Relaxed crystal structures

Li6SrCa6 (Immm), relaxed in r2SCAN:
{"group": "Immm", "cell": {"a": 6.599, "b": 11.677, "c": 11.599}, "sites": [["Li", "4i", 0, 0, 0.2324], ["Li", "8k", 0.25, 0.25, 0.25], ["Sr", "2b", 0, 0.5, 0.5], ["Ca", "4g", 0, 0.1838, 0], ["Ca", "4h", 0, 0.1543, 0.5], ["Ca", "4j", 0.5, 0, 0.341]]}

SrCa3Al4Si4 (P-6m2), relaxed in r2SCAN:
{"group": "P-6m2", "cell": {"a": 8.414, "c": 4.503}, "sites": [["Sr", "1a", 0, 0, 0], ["Ca", "3j", 0.5001, 0.4999, 0], ["Al", "1f", "2/3", "1/3", 0.5], ["Al", "3k", 0.1679, 0.8321, 0.5], ["Si", "1d", "1/3", "2/3", 0.5], ["Si", "3k", 0.8325, 0.1675, 0.5]]}

SrCa3Ga4Si4 (P-6m2), relaxed in r2SCAN:
{"group": "P-6m2", "cell": {"a": 8.257, "c": 4.484}, "sites": [["Sr", "1a", 0, 0, 0], ["Ca", "3j", 0.5001, 0.4999, 0], ["Ga", "1f", "2/3", "1/3", 0.5], ["Ga", "3k", 0.1678, 0.8322, 0.5], ["Si", "1d", "1/3", "2/3", 0.5], ["Si", "3k", 0.8323, 0.1677, 0.5]]}

SrCa3Al4Si4 (P-6m2), relaxed in r2SCAN:
{"group": "P-6m2", "cell": {"a": 4.205, "c": 17.999}, "sites": [["Sr", "1a", 0, 0, 0], ["Ca", "1b", 0, 0, 0.5], ["Ca", "2g", 0, 0, 0.2563], ["Al", "2h", "1/3", "2/3", 0.138], ["Al", "2h", "1/3", "2/3", 0.3778], ["Si", "2i", "2/3", "1/3", 0.13], ["Si", "2i", "2/3", "1/3", 0.3782]]}

SrCa3Mg4Si4 (P-6m2), relaxed in r2SCAN:
{"group": "P-6m2", "cell": {"a": 4.605, "c": 16.043}, "sites": [["Sr", "1a", 0, 0, 0], ["Ca", "1b", 0, 0, 0.5], ["Ca", "2g", 0, 0, 0.2598], ["Mg", "2h", "1/3", "2/3", 0.15], ["Mg", "2h", "1/3", "2/3", 0.3772], ["Si", "2i", "2/3", "1/3", 0.1429], ["Si", "2i", "2/3", "1/3", 0.4135]]}

SrCa3BiTe3 (Pm-3m), relaxed in r2SCAN:
{"group": "Pm-3m", "cell": {"a": 6.503}, "sites": [["Sr", "1a", 0, 0, 0], ["Ca", "3c", 0, 0.5, 0.5], ["Bi", "1b", 0.5, 0.5, 0.5], ["Te", "3d", 0.5, 0, 0]]}

SrCa3Si8 (P-3m1), relaxed in r2SCAN:
{"group": "P-3m1", "cell": {"a": 3.905, "c": 19.924}, "sites": [["Sr", "1a", 0, 0, 0], ["Ca", "1b", 0, 0, 0.5], ["Ca", "2c", 0, 0, 0.2541], ["Si", "2d", "1/3", "2/3", 0.1108], ["Si", "2d", "2/3", "1/3", 0.1519], ["Si", "2d", "1/3", "2/3", 0.3563], ["Si", "2d", "2/3", "1/3", 0.3978]]}

SrCa3Al2Si6 (P-3m1), relaxed in r2SCAN:
{"group": "P-3m1", "cell": {"a": 4.096, "c": 18.373}, "sites": [["Sr", "1a", 0, 0, 0], ["Ca", "1b", 0, 0, 0.5], ["Ca", "2c", 0, 0, 0.2563], ["Si", "2d", "1/3", "2/3", 0.1283], ["Al", "2d", "2/3", "1/3", 0.1356], ["Si", "2d", "1/3", "2/3", 0.3929], ["Si", "2d", "2/3", "1/3", 0.3584]]}

SrCa3Al3Si5 (P3m1), relaxed in r2SCAN:
{"group": "P3m1", "cell": {"a": 4.184, "c": 17.807}, "sites": [["Sr", "1a", 0, 0, 0], ["Ca", "1a", 0, 0, 0.2622], ["Ca", "1a", 0, 0, 0.4945], ["Ca", "1a", 0, 0, 0.7431], ["Al", "1b", "1/3", "2/3", 0.1332], ["Si", "1c", "2/3", "1/3", 0.1373], ["Si", "1b", "1/3", "2/3", 0.3792], ["Si", "1c", "2/3", "1/3", 0.3773], ["Al", "1b", "1/3", "2/3", 0.6275], ["Si", "1c", "2/3", "1/3", 0.6154], ["Al", "1b", "1/3", "2/3", 0.8597], ["Si", "1c", "2/3", "1/3", 0.8701]]}

SrCa3Al4Ge4 (P-6m2), relaxed in r2SCAN:
{"group": "P-6m2", "cell": {"a": 4.235, "c": 18.08}, "sites": [["Sr", "1a", 0, 0, 0], ["Ca", "1b", 0, 0, 0.5], ["Ca", "2g", 0, 0, 0.2549], ["Al", "2h", "1/3", "2/3", 0.1488], ["Al", "2h", "1/3", "2/3", 0.3614], ["Ge", "2i", "2/3", "1/3", 0.1224], ["Ge", "2i", "2/3", "1/3", 0.3873]]}

CaAlGe (P-62m), relaxed in r2SCAN:
{"group": "P-62m", "cell": {"a": 7.31, "c": 8.85}, "sites": [["Al", "2e", 0, 0, 0.1947], ["Al", "4h", "1/3", "2/3", 0.2347], ["Ca", "3f", 0.3527, 0, 0], ["Ca", "3g", 0.3325, 0, 0.5], ["Ge", "6i", 0.6715, 0, 0.2664]]}

SrCa3Ga2Si6 (P3m1), relaxed in r2SCAN:
{"group": "P3m1", "cell": {"a": 4.059, "c": 18.161}, "sites": [["Sr", "1a", 0, 0, 0], ["Ca", "1a", 0, 0, 0.2536], ["Ca", "1a", 0, 0, 0.5021], ["Ca", "1a", 0, 0, 0.7403], ["Si", "1b", "1/3", "2/3", 0.1483], ["Si", "1c", "2/3", "1/3", 0.1166], ["Ga", "1b", "1/3", "2/3", 0.3691], ["Si", "1c", "2/3", "1/3", 0.3855], ["Si", "1b", "1/3", "2/3", 0.612], ["Si", "1c", "2/3", "1/3", 0.6305], ["Ga", "1b", "1/3", "2/3", 0.8707], ["Si", "1c", "2/3", "1/3", 0.858]]}

SrCa3Al3Si5 (P-6m2), relaxed in r2SCAN:
{"group": "P-6m2", "cell": {"a": 8.337, "c": 4.463}, "sites": [["Sr", "1a", 0, 0, 0], ["Ca", "3j", 0.5058, 0.4942, 0], ["Si", "1f", "2/3", "1/3", 0.5], ["Al", "3k", 0.1688, 0.8312, 0.5], ["Si", "1d", "1/3", "2/3", 0.5], ["Si", "3k", 0.8303, 0.1697, 0.5]]}

SrCa3Al3Si5 (Pmm2), relaxed in r2SCAN:
{"group": "Pmm2", "cell": {"a": 4.304, "b": 4.261, "c": 14.481}, "sites": [["Sr", "1a", 0, 0, 0], ["Ca", "1b", 0, 0.5, 0.2559], ["Ca", "1d", 0.5, 0.5, 0.5097], ["Ca", "1c", 0.5, 0, 0.7444], ["Al", "1a", 0, 0, 0.4232], ["Si", "1a", 0, 0, 0.5899], ["Si", "1b", 0, 0.5, 0.669], ["Si", "1b", 0, 0.5, 0.8285], ["Al", "1d", 0.5, 0.5, 0.9138], ["Si", "1d", 0.5, 0.5, 0.085], ["Al", "1c", 0.5, 0, 0.1726], ["Si", "1c", 0.5, 0, 0.3396]]}

SrCa3Al3Si5 (P3m1), relaxed in r2SCAN:
{"group": "P3m1", "cell": {"a": 4.158, "c": 18.006}, "sites": [["Sr", "1a", 0, 0, 0], ["Ca", "1a", 0, 0, 0.2497], ["Ca", "1a", 0, 0, 0.4947], ["Ca", "1a", 0, 0, 0.7385], ["Si", "1b", "1/3", "2/3", 0.1447], ["Si", "1c", "2/3", "1/3", 0.115], ["Al", "1b", "1/3", "2/3", 0.3842], ["Si", "1c", "2/3", "1/3", 0.3671], ["Al", "1b", "1/3", "2/3", 0.6048], ["Si", "1c", "2/3", "1/3", 0.6256], ["Al", "1c", "2/3", "1/3", 0.8642], ["Si", "1b", "1/3", "2/3", 0.8595]]}
